Relaxed surfaces of HfPt5Si (P4/mmm)

Miller indices refer to the conventional cell with roughly a = 4.0 Å, c = 7.0 Å. A slab's termination, or an adsorbate's site, needn't be the most stable one. Unless it was free, the lattice is the bulk crystal's, which may come from another functional.

A (001) slab (2 Hf, 10 Pt and 2 Si atoms), relaxed in r2SCAN with the first 7 atoms held:
14
Lattice="3.9975 0 0 0 3.9975 0 0 0 27.3847" pbc="T T F"
Hf 0 0 10.96
Pt 1.999 1.999 10.96
Pt 1.999 0 12.964
Pt 0 1.999 12.964
Si 1.999 1.999 14.42
Pt 1.999 0 15.876
Pt 0 1.999 15.876
Si 1.999 1.999 7.596
Pt 1.999 0 8.915
Pt 0 1.999 8.915
Hf 0 0 17.937
Pt 1.999 1.999 17.907
Pt 1.999 0 19.791
Pt 0 1.999 19.791
